Relaxed structures from a DFT study of TaNF4 adsorbed on N-terminated ε-TaN(10-11)

They can include metastable forms and reference structures, such as a clean host or a free molecule. Learned potentials proposed many of the starting structures, and made any amorphous part.

A slab (F4N49Ta49), relaxed in rev-vdW-DF2 with the first 56 atoms held:
102
Lattice="10.7408 0 0 0 10.4199 0 0 0 25" pbc="T T F"
N 3.712 1.023 6
N 9.083 3.628 6
N 3.712 6.233 6
N 9.083 8.838 6
Ta 5.541 0 6.553
Ta 0.17 2.605 6.553
Ta 5.541 5.21 6.553
Ta 0.17 7.815 6.553
Ta 2.224 0 6.961
N 7.594 0.559 6.961
Ta 7.594 2.605 6.961
N 2.224 3.164 6.961
Ta 2.224 5.21 6.961
N 7.594 5.769 6.961
Ta 7.594 7.815 6.961
N 2.224 8.374 6.961
Ta 9.648 0 7.369
Ta 4.277 2.605 7.369
Ta 9.648 5.21 7.369
Ta 4.277 7.815 7.369
N 0.735 1.023 7.922
N 6.106 3.628 7.922
N 0.735 6.233 7.922
N 6.106 8.838 7.922
N 5.292 1.023 8.447
N 10.662 3.628 8.447
N 5.292 6.233 8.447
N 10.662 8.838 8.447
Ta 7.12 0 9
Ta 1.75 2.605 9
Ta 7.12 5.21 9
Ta 1.75 7.815 9
Ta 3.803 0 9.408
N 9.174 0.559 9.408
Ta 9.174 2.605 9.408
N 3.803 3.164 9.408
Ta 3.803 5.21 9.408
N 9.174 5.769 9.408
Ta 9.174 7.815 9.408
N 3.803 8.374 9.408
Ta 0.486 0 9.816
Ta 5.857 2.605 9.816
Ta 0.486 5.21 9.816
Ta 5.857 7.815 9.816
N 2.315 1.023 10.369
N 7.685 3.628 10.369
N 2.315 6.233 10.369
N 7.685 8.838 10.369
N 6.872 1.023 10.894
N 1.501 3.628 10.894
N 6.872 6.233 10.894
N 1.501 8.838 10.894
Ta 8.7 0 11.447
Ta 3.33 2.605 11.447
Ta 8.7 5.21 11.447
Ta 3.33 7.815 11.447
Ta 0.013 2.599 11.839
N 5.375 3.161 11.847
Ta 0.024 7.799 11.847
N 5.383 8.371 11.847
N 0.008 0.559 11.853
Ta 5.389 5.199 11.861
N 0.019 5.759 11.86
Ta 5.391 10.414 11.858
Ta 2.071 0.006 12.261
Ta 7.429 2.6 12.265
Ta 2.074 5.209 12.282
Ta 7.443 7.817 12.256
N 3.908 1.022 12.811
N 9.273 3.624 12.793
N 3.899 6.234 12.8
N 9.278 8.832 12.784
N 8.41 0.992 13.346
N 8.422 6.218 13.325
N 3.049 8.819 13.341
N 3.01 3.578 13.396
Ta 10.342 0.016 13.924
Ta 4.963 2.617 13.916
Ta 10.364 5.216 13.943
Ta 4.993 7.828 13.91
N 1.615 0.553 14.286
N 7 3.194 14.304
Ta 6.897 5.219 14.256
N 1.641 5.814 14.329
Ta 1.483 7.819 14.262
N 7.012 8.42 14.303
Ta 6.857 10.417 14.27
Ta 1.5 2.556 14.407
Ta 9.084 2.658 14.603
Ta 9.088 7.855 14.594
Ta 3.681 10.389 14.642
Ta 3.721 5.233 14.675
N 5.426 6.229 15.107
N 10.735 8.788 15.149
N 10.679 3.61 15.18
N 5.386 1 15.259
N 4.403 3.658 15.73
F 2.137 2.471 16.36
F 3.358 0.194 16.665
Ta 4.346 2.097 16.792
F 6.053 2.197 17.597
F 3.602 2.33 18.516

A slab (F4N49Ta49), relaxed in rev-vdW-DF2 with the first 56 atoms held:
102
Lattice="10.7408 0 0 0 10.4199 0 0 0 25" pbc="T T F"
N 3.712 1.023 6
N 9.083 3.628 6
N 3.712 6.233 6
N 9.083 8.838 6
Ta 5.541 0 6.553
Ta 0.17 2.605 6.553
Ta 5.541 5.21 6.553
Ta 0.17 7.815 6.553
Ta 2.224 0 6.961
N 7.594 0.559 6.961
Ta 7.594 2.605 6.961
N 2.224 3.164 6.961
Ta 2.224 5.21 6.961
N 7.594 5.769 6.961
Ta 7.594 7.815 6.961
N 2.224 8.374 6.961
Ta 9.648 0 7.369
Ta 4.277 2.605 7.369
Ta 9.648 5.21 7.369
Ta 4.277 7.815 7.369
N 0.735 1.023 7.922
N 6.106 3.628 7.922
N 0.735 6.233 7.922
N 6.106 8.838 7.922
N 5.292 1.023 8.447
N 10.662 3.628 8.447
N 5.292 6.233 8.447
N 10.662 8.838 8.447
Ta 7.12 0 9
Ta 1.75 2.605 9
Ta 7.12 5.21 9
Ta 1.75 7.815 9
Ta 3.803 0 9.408
N 9.174 0.559 9.408
Ta 9.174 2.605 9.408
N 3.803 3.164 9.408
Ta 3.803 5.21 9.408
N 9.174 5.769 9.408
Ta 9.174 7.815 9.408
N 3.803 8.374 9.408
Ta 0.486 0 9.816
Ta 5.857 2.605 9.816
Ta 0.486 5.21 9.816
Ta 5.857 7.815 9.816
N 2.315 1.023 10.369
N 7.685 3.628 10.369
N 2.315 6.233 10.369
N 7.685 8.838 10.369
N 6.872 1.023 10.894
N 1.501 3.628 10.894
N 6.872 6.233 10.894
N 1.501 8.838 10.894
Ta 8.7 0 11.447
Ta 3.33 2.605 11.447
Ta 8.7 5.21 11.447
Ta 3.33 7.815 11.447
N 0.007 0.559 11.847
Ta 5.394 5.196 11.848
Ta 0.014 2.6 11.861
N 5.387 3.155 11.864
N 0.008 5.76 11.86
Ta 0.025 7.802 11.861
N 5.383 8.369 11.858
Ta 5.386 10.413 11.857
Ta 7.446 2.613 12.271
Ta 2.067 5.209 12.261
Ta 7.449 7.816 12.269
Ta 2.055 10.418 12.267
N 3.894 1.025 12.802
N 9.263 3.63 12.811
N 3.905 6.227 12.791
N 9.281 8.835 12.817
N 8.385 0.989 13.332
N 3.048 3.615 13.325
N 3.043 8.807 13.344
N 8.422 6.22 13.367
Ta 10.316 0.008 13.91
Ta 4.985 2.627 13.941
Ta 10.344 5.206 13.932
Ta 4.973 7.835 13.93
N 1.612 0.595 14.3
Ta 1.516 2.614 14.258
N 7.004 3.197 14.323
Ta 6.852 5.203 14.262
N 1.631 5.787 14.314
Ta 1.507 7.785 14.258
N 6.987 8.416 14.288
Ta 6.824 10.415 14.263
Ta 3.712 0.045 14.603
Ta 3.723 5.244 14.595
Ta 9.064 2.556 14.689
Ta 9.048 7.818 14.67
N 0.017 3.565 15.124
N 5.37 6.189 15.146
N 5.345 0.988 15.166
N 0.051 8.826 15.222
N 9.563 0.88 15.702
F 8.695 8.336 16.602
Ta 10.281 9.886 16.967
F 1.066 0.503 17.33
F 0.368 8.48 17.978
F 9.033 10.311 18.305

A slab (F4N49Ta49), relaxed in rev-vdW-DF2 with the first 56 atoms held:
102
Lattice="10.7408 0 0 0 10.4199 0 0 0 25" pbc="T T F"
N 3.712 1.023 6
N 9.083 3.628 6
N 3.712 6.233 6
N 9.083 8.838 6
Ta 5.541 0 6.553
Ta 0.17 2.605 6.553
Ta 5.541 5.21 6.553
Ta 0.17 7.815 6.553
Ta 2.224 0 6.961
N 7.594 0.559 6.961
Ta 7.594 2.605 6.961
N 2.224 3.164 6.961
Ta 2.224 5.21 6.961
N 7.594 5.769 6.961
Ta 7.594 7.815 6.961
N 2.224 8.374 6.961
Ta 9.648 0 7.369
Ta 4.277 2.605 7.369
Ta 9.648 5.21 7.369
Ta 4.277 7.815 7.369
N 0.735 1.023 7.922
N 6.106 3.628 7.922
N 0.735 6.233 7.922
N 6.106 8.838 7.922
N 5.292 1.023 8.447
N 10.662 3.628 8.447
N 5.292 6.233 8.447
N 10.662 8.838 8.447
Ta 7.12 0 9
Ta 1.75 2.605 9
Ta 7.12 5.21 9
Ta 1.75 7.815 9
Ta 3.803 0 9.408
N 9.174 0.559 9.408
Ta 9.174 2.605 9.408
N 3.803 3.164 9.408
Ta 3.803 5.21 9.408
N 9.174 5.769 9.408
Ta 9.174 7.815 9.408
N 3.803 8.374 9.408
Ta 0.486 0 9.816
Ta 5.857 2.605 9.816
Ta 0.486 5.21 9.816
Ta 5.857 7.815 9.816
N 2.315 1.023 10.369
N 7.685 3.628 10.369
N 2.315 6.233 10.369
N 7.685 8.838 10.369
N 6.872 1.023 10.894
N 1.501 3.628 10.894
N 6.872 6.233 10.894
N 1.501 8.838 10.894
Ta 8.7 0 11.447
Ta 3.33 2.605 11.447
Ta 8.7 5.21 11.447
Ta 3.33 7.815 11.447
Ta 0.026 2.584 11.847
N 5.384 3.161 11.842
Ta 5.394 5.198 11.843
N 0.008 5.765 11.837
N 5.381 8.373 11.841
N 0.018 0.542 11.862
Ta 0.011 7.809 11.864
Ta 5.39 10.414 11.863
Ta 2.078 0.009 12.278
Ta 7.445 2.615 12.26
Ta 2.062 5.201 12.261
Ta 7.431 7.804 12.303
N 3.895 1.029 12.804
N 9.284 3.624 12.784
N 3.892 6.22 12.781
N 9.251 8.827 12.852
N 8.424 1.013 13.318
N 3.049 3.61 13.327
N 8.446 6.199 13.378
N 3.023 8.809 13.36
Ta 10.376 0.015 13.935
Ta 4.979 2.642 13.913
Ta 10.374 5.214 13.903
Ta 4.89 7.812 13.877
Ta 6.866 0.07 14.237
Ta 1.452 7.774 14.24
N 1.651 0.606 14.323
Ta 1.502 2.611 14.265
N 7.026 3.194 14.311
Ta 6.875 5.181 14.302
N 1.647 5.768 14.325
N 6.94 8.423 14.394
Ta 9.118 2.622 14.585
Ta 3.741 5.225 14.585
Ta 3.747 -0.001 14.674
Ta 9.091 7.829 14.755
N 5.41 1.055 15.104
N 0.004 3.591 15.153
N 5.352 6.23 15.226
N 0.022 8.8 15.151
N 4.538 8.833 15.698
F 7.84 6.203 15.905
Ta 6.162 8.001 16.409
F 8.35 8.386 16.596
F 6.336 9.524 17.527
F 5.798 6.879 17.881

A slab (F4N49Ta49), relaxed in rev-vdW-DF2 with the first 56 atoms held:
102
Lattice="10.7408 0 0 0 10.4199 0 0 0 25" pbc="T T F"
N 3.712 1.023 6
N 9.083 3.628 6
N 3.712 6.233 6
N 9.083 8.838 6
Ta 5.541 0 6.553
Ta 0.17 2.605 6.553
Ta 5.541 5.21 6.553
Ta 0.17 7.815 6.553
Ta 2.224 0 6.961
N 7.594 0.559 6.961
Ta 7.594 2.605 6.961
N 2.224 3.164 6.961
Ta 2.224 5.21 6.961
N 7.594 5.769 6.961
Ta 7.594 7.815 6.961
N 2.224 8.374 6.961
Ta 9.648 0 7.369
Ta 4.277 2.605 7.369
Ta 9.648 5.21 7.369
Ta 4.277 7.815 7.369
N 0.735 1.023 7.922
N 6.106 3.628 7.922
N 0.735 6.233 7.922
N 6.106 8.838 7.922
N 5.292 1.023 8.447
N 10.662 3.628 8.447
N 5.292 6.233 8.447
N 10.662 8.838 8.447
Ta 7.12 0 9
Ta 1.75 2.605 9
Ta 7.12 5.21 9
Ta 1.75 7.815 9
Ta 3.803 0 9.408
N 9.174 0.559 9.408
Ta 9.174 2.605 9.408
N 3.803 3.164 9.408
Ta 3.803 5.21 9.408
N 9.174 5.769 9.408
Ta 9.174 7.815 9.408
N 3.803 8.374 9.408
Ta 0.486 0 9.816
Ta 5.857 2.605 9.816
Ta 0.486 5.21 9.816
Ta 5.857 7.815 9.816
N 2.315 1.023 10.369
N 7.685 3.628 10.369
N 2.315 6.233 10.369
N 7.685 8.838 10.369
N 6.872 1.023 10.894
N 1.501 3.628 10.894
N 6.872 6.233 10.894
N 1.501 8.838 10.894
Ta 8.7 0 11.447
Ta 3.33 2.605 11.447
Ta 8.7 5.21 11.447
Ta 3.33 7.815 11.447
N 0.014 0.545 11.844
Ta 0.028 2.586 11.844
N 0.008 5.777 11.84
Ta 5.395 10.4 11.848
N 5.377 3.159 11.85
Ta 5.383 5.201 11.864
Ta 0.016 7.817 11.86
N 5.389 8.361 11.863
Ta 7.439 2.599 12.266
Ta 2.054 5.211 12.289
Ta 7.446 7.821 12.276
Ta 2.073 10.413 12.26
N 3.91 1.018 12.788
N 9.275 3.618 12.782
N 3.887 6.231 12.823
N 9.261 8.841 12.803
N 8.427 1.012 13.334
N 3.044 8.813 13.336
N 3.053 3.597 13.38
N 8.392 6.201 13.359
Ta 10.351 0.012 13.91
Ta 4.99 2.613 13.926
Ta 10.28 5.214 13.871
Ta 5.005 7.822 13.935
Ta 1.497 2.559 14.242
Ta 6.829 5.172 14.246
Ta 6.876 0.005 14.269
N 1.65 0.564 14.31
N 7.024 3.172 14.331
N 1.575 5.793 14.326
Ta 1.536 7.858 14.332
N 7.013 8.416 14.326
Ta 3.738 0.034 14.591
Ta 9.13 2.623 14.588
Ta 3.738 5.207 14.698
Ta 9.097 7.817 14.679
N -0.001 8.855 15.118
N 5.386 0.981 15.152
N 0.068 3.63 15.19
N 5.373 6.183 15.168
N 9.833 6.203 15.705
F 1.789 7.196 16.382
F 2.802 4.763 16.473
Ta 0.664 5.447 16.552
F 0.42 3.964 17.714
F 0.317 6.385 18.149
